Relaxed structures from a DFT study of the etch step (*Ge)2(*GeH)SiH + HF(g) → (*Ge)2SiHF + *GeH2 (HF breaking the Si-Ge dimer bond) on Si0.5Ge0.5(100)-(2×1), with one H on each dimer atom

They can include metastable forms and reference structures, such as a clean host or a free molecule. Learned potentials proposed many of the starting structures, and made any amorphous part.

A slab (FGe28H25Si28), relaxed in r2SCAN+rVV10 with the first 32 atoms held:
82
Lattice="11.0667 0 0 0 11.0667 0 0 0 25" pbc="T T F"
H 3.598 0.842 6.015
H 9.121 0.841 6.005
H 4.704 1.916 6.021
H 10.257 1.954 6.036
H 0.807 3.582 6.037
H 6.372 3.599 6.016
H 1.93 4.685 6.029
H 7.483 4.721 6.046
H 9.133 6.326 6.044
H 3.584 6.371 6
H 4.724 7.489 6.036
H 10.237 7.505 6.044
H 0.831 9.102 6.049
H 6.342 9.119 6.042
H 1.928 10.234 6.016
H 7.467 10.225 6.018
Ge 2.767 0 6.959
Ge 8.3 0 6.959
Si 0 2.767 6.959
Ge 5.533 2.767 6.959
Ge 2.767 5.533 6.959
Si 8.3 5.533 6.959
Si 0 8.3 6.959
Si 5.533 8.3 6.959
Si 1.383 1.383 8.343
Ge 6.917 1.383 8.343
Si 4.15 4.15 8.343
Ge 9.683 4.15 8.343
Si 1.383 6.917 8.343
Si 6.917 6.917 8.343
Ge 4.15 9.683 8.343
Ge 9.683 9.683 8.343
Si 2.725 2.806 9.675
Si 0.051 5.512 9.703
Ge 5.532 5.534 9.718
Ge 2.753 8.279 9.743
Si 8.258 8.305 9.687
Si 5.549 11.047 9.715
Ge 11.066 0.045 9.76
Ge 8.335 2.74 9.787
Ge 4.116 1.382 10.987
Ge 9.665 6.901 10.983
Si 1.366 4.124 11.136
Si 6.931 4.162 11.055
Si 1.397 9.704 11.058
Si 9.72 1.397 11.23
Ge 4.164 6.919 11.22
Ge 6.907 9.668 11.17
Si 8.273 5.547 12.348
Ge 5.537 2.773 12.362
Ge 11.052 8.325 12.361
Si 2.763 11.062 12.364
Si 0.041 2.759 12.586
Ge 2.734 5.485 12.611
Si 5.535 8.308 12.64
Ge 8.344 11.059 12.636
Si 1.46 1.29 13.843
Ge 9.619 4.231 13.833
Si 6.984 6.837 13.84
Si 4.081 9.777 13.837
Ge 6.832 1.438 13.93
Ge 4.226 4.068 13.946
Ge 1.3 6.99 13.919
Si 9.787 9.611 13.915
Si 5.001 0.456 15.108
Si 6.062 5.075 15.108
Si 10.514 6.06 15.09
Ge 8.789 7.79 15.117
Ge 2.266 8.879 15.127
Si 0.51 10.594 15.087
Ge 3.267 2.175 15.158
Ge 7.774 3.326 15.159
H 5.359 0.037 16.495
H 5.718 5.491 16.5
H 10.848 5.638 16.5
H 0.163 10.989 16.482
H 2.874 2.517 16.598
F 0.113 2.957 16.554
H 8.188 2.993 16.6
H 11.012 3.874 16.573
H 8.382 8.138 16.555
H 2.668 8.524 16.567

A slab (FGe28H25Si28), relaxed in r2SCAN+rVV10 with the first 32 atoms held:
82
Lattice="11.0667 0 0 0 11.0667 0 0 0 25" pbc="T T F"
H 3.598 0.842 6.015
H 9.121 0.841 6.005
H 4.704 1.916 6.021
H 10.257 1.954 6.036
H 0.807 3.582 6.037
H 6.372 3.599 6.016
H 1.93 4.685 6.029
H 7.483 4.721 6.046
H 9.133 6.326 6.044
H 3.584 6.371 6
H 4.724 7.489 6.036
H 10.237 7.505 6.044
H 0.831 9.102 6.049
H 6.342 9.119 6.042
H 1.928 10.234 6.016
H 7.467 10.225 6.018
Ge 2.767 0 6.959
Ge 8.3 0 6.959
Si 0 2.767 6.959
Ge 5.533 2.767 6.959
Ge 2.767 5.533 6.959
Si 8.3 5.533 6.959
Si 0 8.3 6.959
Si 5.533 8.3 6.959
Si 1.383 1.383 8.343
Ge 6.917 1.383 8.343
Si 4.15 4.15 8.343
Ge 9.683 4.15 8.343
Si 1.383 6.917 8.343
Si 6.917 6.917 8.343
Ge 4.15 9.683 8.343
Ge 9.683 9.683 8.343
Si 2.725 2.807 9.675
Si 0.05 5.513 9.704
Ge 5.532 5.534 9.72
Ge 2.753 8.278 9.741
Si 8.259 8.303 9.689
Si 5.55 11.047 9.715
Ge 11.065 0.044 9.76
Ge 8.333 2.74 9.786
Ge 4.118 1.383 10.984
Ge 9.667 6.902 10.989
Si 1.368 4.129 11.136
Si 6.932 4.163 11.056
Si 1.397 9.702 11.055
Si 9.715 1.397 11.228
Ge 4.161 6.919 11.221
Ge 6.906 9.666 11.171
Ge 5.536 2.774 12.362
Si 8.279 5.542 12.354
Ge 11.058 8.325 12.367
Si 2.769 11.056 12.355
Si 0.037 2.762 12.577
Ge 2.728 5.495 12.618
Si 5.531 8.309 12.641
Ge 8.34 11.059 12.637
Si 1.457 1.283 13.818
Ge 9.631 4.234 13.844
Si 6.973 6.828 13.838
Si 4.074 9.774 13.842
Ge 6.826 1.437 13.932
Ge 4.224 4.072 13.944
Ge 1.293 6.993 13.939
Si 9.791 9.618 13.914
Si 4.992 0.456 15.109
Ge 3.254 2.175 15.142
Si 6.062 5.067 15.115
Si 10.532 6.036 15.128
Ge 8.804 7.766 15.08
Ge 2.264 8.882 15.146
Si 0.514 10.599 15.088
Ge 7.779 3.321 15.157
H 5.345 0.044 16.5
H 5.72 5.486 16.506
H 10.839 5.639 16.531
H 8.389 8.132 16.534
H 0.164 11.045 16.465
H 2.828 2.52 16.577
H 8.191 2.981 16.599
H 2.679 8.54 16.582
H 9.984 8.321 17.414
F 10.885 8.436 17.615

A slab (FGe28H25Si28), relaxed in r2SCAN+rVV10 with the first 32 atoms held:
82
Lattice="11.0667 0 0 0 11.0667 0 0 0 25" pbc="T T F"
H 3.598 0.842 6.015
H 9.121 0.841 6.006
H 4.704 1.916 6.021
H 10.257 1.954 6.036
H 0.807 3.582 6.037
H 6.372 3.599 6.017
H 1.93 4.685 6.029
H 7.483 4.721 6.046
H 9.133 6.326 6.044
H 3.584 6.371 6
H 4.724 7.488 6.036
H 10.237 7.505 6.044
H 0.831 9.102 6.049
H 6.342 9.119 6.042
H 1.928 10.234 6.017
H 7.467 10.225 6.018
Ge 2.767 0 6.959
Ge 8.3 0 6.959
Si 0 2.767 6.959
Ge 5.533 2.767 6.959
Ge 2.767 5.533 6.959
Si 8.3 5.533 6.959
Si 0 8.3 6.959
Si 5.533 8.3 6.959
Si 1.383 1.383 8.343
Ge 6.917 1.383 8.343
Si 4.15 4.15 8.343
Ge 9.683 4.15 8.343
Si 1.383 6.917 8.343
Si 6.917 6.917 8.343
Ge 4.15 9.683 8.343
Ge 9.683 9.683 8.343
Si 2.726 2.806 9.673
Si 0.053 5.51 9.703
Ge 5.552 5.527 9.722
Ge 2.734 8.286 9.742
Si 8.255 8.306 9.69
Si 5.55 11.046 9.713
Ge 0.005 0.026 9.759
Ge 8.325 2.761 9.786
Ge 4.118 1.382 10.983
Ge 9.664 6.898 10.982
Si 1.371 4.125 11.134
Si 6.959 4.19 11.105
Si 1.367 9.674 11.1
Si 9.715 1.4 11.182
Ge 4.161 6.921 11.177
Ge 6.903 9.67 11.173
Ge 5.538 2.779 12.362
Si 8.321 5.587 12.422
Ge 11.001 8.286 12.429
Si 2.764 11.05 12.355
Si 0.03 2.734 12.544
Ge 8.351 0.027 12.6
Ge 2.754 5.504 12.583
Si 5.507 8.294 12.61
Si 1.458 1.285 13.813
Si 4.078 9.771 13.832
Ge 6.833 1.441 13.923
Ge 4.229 4.081 13.937
Ge 9.656 4.193 13.852
Si 6.953 6.874 13.855
Ge 1.319 6.971 13.936
Si 9.746 9.657 13.918
Si 4.996 0.457 15.097
Ge 3.263 2.177 15.129
Si 6.063 5.08 15.115
Ge 2.265 8.883 15.132
Si 0.506 10.599 15.073
Ge 7.775 3.322 15.165
Si 0.141 5.363 15.227
Ge 8.21 8.384 15.226
H 1.14 4.367 15.709
H 7.188 9.384 15.79
H 8.862 7.69 16.416
H 5.336 0.057 16.493
H 5.716 5.475 16.511
H 0.173 11.015 16.468
H 2.843 2.511 16.568
H 8.175 2.976 16.607
F 10.523 5.957 16.555
H 2.666 8.549 16.577
